Relaxed point defects in Hg3BSbO7 (Pna21)

Each is one defect in a periodic cell, named by the atoms that it adds and removes. Nearby atoms may have rearranged, and its site needn't be the most stable one. Unless it was free, the lattice is the bulk crystal's, which may come from another functional.

F in place of one O atom (B8FHg24O55Sb8, charge +1), loosely relaxed in r2SCAN:
96
Lattice="0 9.0858 -5.3212 0 9.0858 5.3212 14.7273 0 0" pbc="T T T"
O 11.757 8.609 -4.569
O 2.743 8.678 -4.211
O 14.534 6.66 -3.37
O 7.282 6.976 -3.4
O 8.967 10.128 -3.253
F 14.651 10.167 -3.171
O 1.613 12.547 -3.218
O 5.786 10.086 -3.014
O 13.129 12.665 -3.028
B 10.403 5.108 -2.791
Hg 2.122 5.478 -2.777
Hg 9.457 8.125 -2.785
B 2.802 8.564 -2.818
Hg 11.113 11.217 -2.752
Hg 5.972 5.31 -2.682
Hg 3.843 11.47 -2.658
Sb 7.389 10.99 -2.603
Hg 13.12 8.036 -2.54
Sb 0.001 11.944 -2.431
O 10.609 6.398 -2.304
O 3.049 7.308 -2.295
O 2.712 9.657 -1.999
O 10.331 4.067 -1.901
O 10.266 13.078 -1.908
O 4.39 4.19 -1.489
O 11.847 9.464 -1.518
O 4.347 13.283 -1.476
O 7.488 2.096 -0.746
O 0.203 2.393 -0.713
O 7.28 5.437 -0.734
O 14.699 8.15 -0.72
O 7.464 11.145 -0.718
O 7.238 14.53 -0.747
O 13.136 5.628 -0.57
O 5.764 8.03 -0.628
O 0.094 11.594 -0.604
O 13.087 14.695 -0.567
O 5.694 17.101 -0.546
O 8.942 8.04 -0.364
O 8.878 17.167 -0.384
O 1.592 5.531 -0.278
O 1.507 14.7 -0.345
Hg 12.582 3.635 -0.195
B 11.741 0.555 -0.144
Hg 5.258 0.948 -0.143
B 4.383 3.988 -0.112
Hg 3.646 6.914 -0.091
B 11.806 9.629 -0.129
Hg 5.265 10.011 -0.081
B 4.36 13.078 -0.098
Hg 3.582 15.985 -0.081
Hg 1.5 0.902 0.004
Hg 8.774 3.729 0
Hg 10.937 6.687 -0.001
Sb 7.331 7.152 0.033
Hg 1.441 9.811 -0.017
Hg 12.512 12.75 -0.029
Hg 8.767 12.857 -0.043
Sb 14.647 15.624 0.05
Hg 10.926 15.829 -0.049
Sb 7.301 16.241 0.033
Sb -0.001 6.461 0.099
O 11.6 1.851 0.349
O 4.196 2.706 0.384
O 11.588 10.903 0.375
O 4.209 11.792 0.394
O 11.875 8.564 0.73
O 4.449 5.039 0.773
O 4.416 14.13 0.788
O 3.101 8.722 1.125
O 10.331 4.871 1.158
O 10.378 13.995 1.151
O 7.427 3.615 1.94
O 7.256 7.018 1.92
O 0.171 9.955 1.914
O 7.496 12.724 1.91
O 14.64 6.599 1.987
O 9.016 10.131 2.053
O 1.647 12.575 2.095
O 5.849 10.095 2.313
O 13.197 12.551 2.426
B 10.33 5.055 2.542
Hg 2.204 5.479 2.494
Hg 9.475 8.126 2.533
B 3.113 8.523 2.5
Hg 5.955 5.325 2.626
Hg 11.095 11.239 2.628
Hg 3.801 11.466 2.643
Hg 13.327 8.288 2.654
Sb 7.442 11.011 2.685
Sb 0.092 11.654 2.706
O 10.496 6.335 3.043
O 3.275 7.228 2.99
O 3.048 9.551 3.398
O 11.755 9.444 3.799
O 14.588 8.264 4.644

F in place of one O atom (B8FHg24O55Sb8, charge -1), loosely relaxed in r2SCAN:
96
Lattice="0 9.0858 -5.3212 0 9.0858 5.3212 14.7273 0 0" pbc="T T T"
O 11.702 8.593 -4.489
O 2.881 8.757 -4.177
O 14.608 6.645 -3.416
O 7.275 6.982 -3.37
O 1.653 12.5 -3.271
F 14.648 10.134 -3.166
O 8.95 10.15 -3.233
O 13.128 12.631 -3.116
O 5.78 10.097 -2.976
B 10.379 5.089 -2.8
Hg 2.084 5.534 -2.813
Hg 9.475 8.151 -2.781
B 2.931 8.586 -2.791
Hg 5.939 5.364 -2.651
Hg 11.164 11.204 -2.694
Hg 3.81 11.503 -2.703
Hg 13.111 8.007 -2.552
Sb 7.375 11.017 -2.586
Sb 0.017 11.948 -2.482
O 10.581 6.385 -2.321
O 3.183 7.317 -2.309
O 10.309 4.055 -1.907
O 2.827 9.647 -1.926
O 10.248 13.084 -1.908
O 4.417 4.194 -1.512
O 11.735 9.403 -1.466
O 4.399 13.296 -1.494
O 7.497 2.087 -0.725
O 0.128 2.411 -0.727
O 7.309 5.42 -0.711
O 14.658 8.164 -0.734
O 7.472 11.149 -0.697
O 7.283 14.519 -0.724
O 13.108 5.631 -0.614
O 5.782 8.016 -0.61
O 0.038 11.6 -0.639
O 13.083 14.713 -0.612
O 5.734 17.091 -0.533
O 1.584 5.556 -0.373
O 1.515 14.699 -0.449
O 8.951 8.029 -0.332
O 8.907 17.151 -0.339
Hg 12.614 3.572 -0.217
B 11.637 0.531 -0.084
Hg 5.244 0.927 -0.142
B 4.41 4.005 -0.135
Hg 3.596 6.941 -0.072
B 11.703 9.607 -0.086
Hg 5.25 9.999 -0.096
B 4.398 13.097 -0.117
Hg 10.974 15.8 -0.084
Hg 3.547 16.011 -0.055
Hg 1.484 0.888 -0.012
Hg 8.802 3.679 0.029
Hg 10.973 6.654 -0.033
Hg 1.424 9.807 -0.034
Hg 12.545 12.709 -0.046
Hg 8.797 12.812 -0.007
Sb 14.657 15.621 -0.003
Sb 14.706 6.45 0.062
Sb 7.342 7.135 0.051
Sb 7.326 16.224 0.059
O 11.482 1.83 0.379
O 4.238 2.719 0.36
O 11.481 10.885 0.393
O 4.239 11.808 0.368
O 4.461 5.054 0.748
O 11.796 8.558 0.801
O 4.443 14.143 0.769
O 10.359 13.979 1.144
O 10.294 4.865 1.156
O 3.166 8.765 1.169
O 7.245 7.024 1.942
O 0.17 9.947 1.915
O 7.464 12.746 1.935
O 7.39 3.637 1.957
O 14.686 6.57 1.957
O 8.984 10.148 2.065
O 1.654 12.574 2.067
O 5.827 10.116 2.338
O 13.179 12.544 2.348
B 10.302 5.05 2.536
Hg 2.168 5.519 2.458
Hg 9.488 8.151 2.534
B 3.188 8.533 2.538
Hg 13.342 8.332 2.636
Hg 3.746 11.483 2.597
Hg 5.923 5.389 2.659
Sb 7.418 11.034 2.704
Hg 11.132 11.204 2.664
Sb 0.085 11.669 2.685
O 10.473 6.336 3.025
O 3.369 7.237 3.002
O 3.097 9.554 3.453
O 11.636 9.378 3.868
O 14.606 8.289 4.63

F in place of one O atom (B8FHg24O55Sb8, atomic moments summing to 0.7 μB), loosely relaxed in r2SCAN:
96
Lattice="0 9.0858 -5.3212 0 9.0858 5.3212 14.7273 0 0" pbc="T T T"
O 11.712 8.602 -4.522
O 2.786 8.717 -4.194
O 14.557 6.649 -3.382
O 7.29 6.979 -3.397
O 8.958 10.128 -3.25
O 1.624 12.534 -3.229
F 14.641 10.161 -3.148
O 13.111 12.647 -3.052
O 5.779 10.091 -3.009
B 10.405 5.094 -2.79
Hg 2.105 5.509 -2.79
Hg 9.466 8.131 -2.789
B 2.85 8.58 -2.805
Hg 5.963 5.325 -2.682
Hg 11.133 11.194 -2.724
Hg 3.82 11.492 -2.676
Sb 7.386 10.997 -2.606
Hg 13.114 8.012 -2.531
Sb 0.002 11.952 -2.443
O 10.608 6.388 -2.308
O 3.104 7.319 -2.298
O 2.759 9.659 -1.964
O 10.328 4.058 -1.896
O 10.238 13.066 -1.906
O 4.398 4.203 -1.497
O 11.795 9.421 -1.488
O 4.356 13.295 -1.478
O 7.248 14.533 -0.751
O 7.489 2.101 -0.75
O 0.166 2.414 -0.712
O 7.294 5.429 -0.743
O 14.684 8.155 -0.712
O 7.455 11.136 -0.715
O 13.131 5.625 -0.581
O 5.775 8.028 -0.624
O 0.066 11.608 -0.601
O 13.083 14.708 -0.586
O 5.705 17.108 -0.544
O 8.949 8.029 -0.36
O 1.507 14.715 -0.388
O 8.885 17.164 -0.382
O 1.598 5.548 -0.31
Hg 5.249 0.953 -0.15
Hg 12.595 3.606 -0.196
B 11.68 0.539 -0.113
B 4.398 4.007 -0.121
Hg 3.621 6.939 -0.077
B 11.762 9.61 -0.103
Hg 5.252 10.012 -0.089
B 4.372 13.092 -0.102
Hg 10.946 15.815 -0.058
Hg 3.566 16.006 -0.07
Hg 1.484 0.914 0.012
Hg 8.786 3.71 0.011
Hg 10.958 6.664 -0.011
Sb 7.338 7.135 0.034
Hg 1.433 9.812 -0.02
Hg 12.515 12.738 -0.031
Hg 8.774 12.853 -0.049
Sb 14.646 15.635 0.036
Sb 7.303 16.236 0.034
Sb 14.722 6.459 0.097
O 11.54 1.84 0.361
O 4.216 2.725 0.378
O 11.542 10.887 0.385
O 4.224 11.807 0.393
O 4.465 5.059 0.762
O 11.844 8.554 0.772
O 4.428 14.144 0.785
O 10.314 4.861 1.163
O 3.139 8.757 1.152
O 10.389 13.98 1.154
O 7.409 3.616 1.941
O 7.26 7.018 1.922
O 0.175 9.96 1.925
O 7.496 12.734 1.897
O 14.665 6.579 1.989
O 9.007 10.134 2.046
O 1.648 12.583 2.084
O 5.848 10.112 2.313
O 13.183 12.547 2.394
B 10.307 5.043 2.545
Hg 2.193 5.5 2.489
Hg 9.487 8.131 2.525
B 3.155 8.537 2.524
Hg 5.939 5.341 2.628
Hg 13.338 8.319 2.648
Hg 11.109 11.214 2.648
Hg 3.771 11.479 2.631
Sb 7.445 11.03 2.68
Sb 0.094 11.667 2.707
O 10.475 6.322 3.046
O 3.323 7.239 2.994
O 3.081 9.559 3.434
O 11.685 9.403 3.836
O 14.585 8.284 4.644
